Relaxed crystal structures

Ac2IrTl4In4 (P4/mmm), relaxed in r2SCAN:
{"group": "P4/mmm", "cell": {"a": 4.84, "c": 12.928}, "sites": [["Ac", "2g", 0, 0, 0.2994], ["Ir", "1a", 0, 0, 0], ["Tl", "2e", 0, 0.5, 0.5], ["Tl", "2h", 0.5, 0.5, 0.2914], ["In", "4i", 0, 0.5, 0.1116]]}

Ac2PtHg4In4 (P4/mmm), relaxed in r2SCAN:
{"group": "P4/mmm", "cell": {"a": 4.724, "c": 13.272}, "sites": [["Ac", "2g", 0, 0, 0.3073], ["Pt", "1a", 0, 0, 0], ["Hg", "2e", 0, 0.5, 0.5], ["Hg", "2h", 0.5, 0.5, 0.2689], ["In", "4i", 0, 0.5, 0.1135]]}

Sr2PtTl4In4 (P4/mmm), relaxed in r2SCAN:
{"group": "P4/mmm", "cell": {"a": 4.8, "c": 12.905}, "sites": [["Sr", "2g", 0, 0, 0.3023], ["Pt", "1a", 0, 0, 0], ["Tl", "2e", 0, 0.5, 0.5], ["Tl", "2h", 0.5, 0.5, 0.291], ["In", "4i", 0, 0.5, 0.1157]]}

Ac2PtHg2Tl2In4 (P4/mmm), relaxed in r2SCAN:
{"group": "P4/mmm", "cell": {"a": 4.814, "c": 12.918}, "sites": [["Ac", "2g", 0, 0, 0.3028], ["Pt", "1a", 0, 0, 0], ["Tl", "2e", 0, 0.5, 0.5], ["Hg", "2h", 0.5, 0.5, 0.2827], ["In", "4i", 0, 0.5, 0.115]]}

Ac2PtTl4In4 (P4/mmm), relaxed in r2SCAN:
{"group": "P4/mmm", "cell": {"a": 4.865, "c": 12.942}, "sites": [["Ac", "2g", 0, 0, 0.3016], ["Pt", "1a", 0, 0, 0], ["Tl", "2e", 0, 0.5, 0.5], ["Tl", "2h", 0.5, 0.5, 0.2927], ["In", "4i", 0, 0.5, 0.1141]]}

La2RhIn8 (P4/mmm), relaxed in r2SCAN:
{"group": "P4/mmm", "cell": {"a": 4.721, "c": 12.442}, "sites": [["La", "2g", 0, 0, 0.3055], ["Rh", "1a", 0, 0, 0], ["In", "2e", 0, 0.5, 0.5], ["In", "2h", 0.5, 0.5, 0.3055], ["In", "4i", 0, 0.5, 0.1177]]}

Ac2PdTl4In4 (P4/mmm), relaxed in r2SCAN:
{"group": "P4/mmm", "cell": {"a": 4.876, "c": 12.936}, "sites": [["Ac", "2g", 0, 0, 0.3024], ["Pd", "1a", 0, 0, 0], ["Tl", "2e", 0, 0.5, 0.5], ["Tl", "2h", 0.5, 0.5, 0.2936], ["In", "4i", 0, 0.5, 0.1139]]}

Ac2RhTl4In4 (P4/mmm), relaxed in r2SCAN:
{"group": "P4/mmm", "cell": {"a": 4.836, "c": 12.963}, "sites": [["Ac", "2g", 0, 0, 0.3002], ["Rh", "1a", 0, 0, 0], ["Tl", "2e", 0, 0.5, 0.5], ["Tl", "2h", 0.5, 0.5, 0.2924], ["In", "4i", 0, 0.5, 0.1113]]}

Ac2IrTl4In4 (I4/mmm), relaxed in r2SCAN:
{"group": "I4/mmm", "cell": {"a": 4.812, "c": 26.509}, "sites": [["Ac", "4e", 0, 0, 0.1452], ["Ir", "2a", 0, 0, 0], ["Tl", "4d", 0, 0.5, 0.25], ["Tl", "4e", 0, 0, 0.3537], ["In", "8g", 0, 0.5, 0.0546]]}

Ac2IrTl4In4 (P4/mmm), relaxed in r2SCAN:
{"group": "P4/mmm", "cell": {"a": 4.737, "c": 13.809}, "sites": [["Tl", "2g", 0, 0, 0.3033], ["Ir", "1a", 0, 0, 0], ["Tl", "2e", 0, 0.5, 0.5], ["Ac", "2h", 0.5, 0.5, 0.3075], ["In", "4i", 0, 0.5, 0.1097]]}
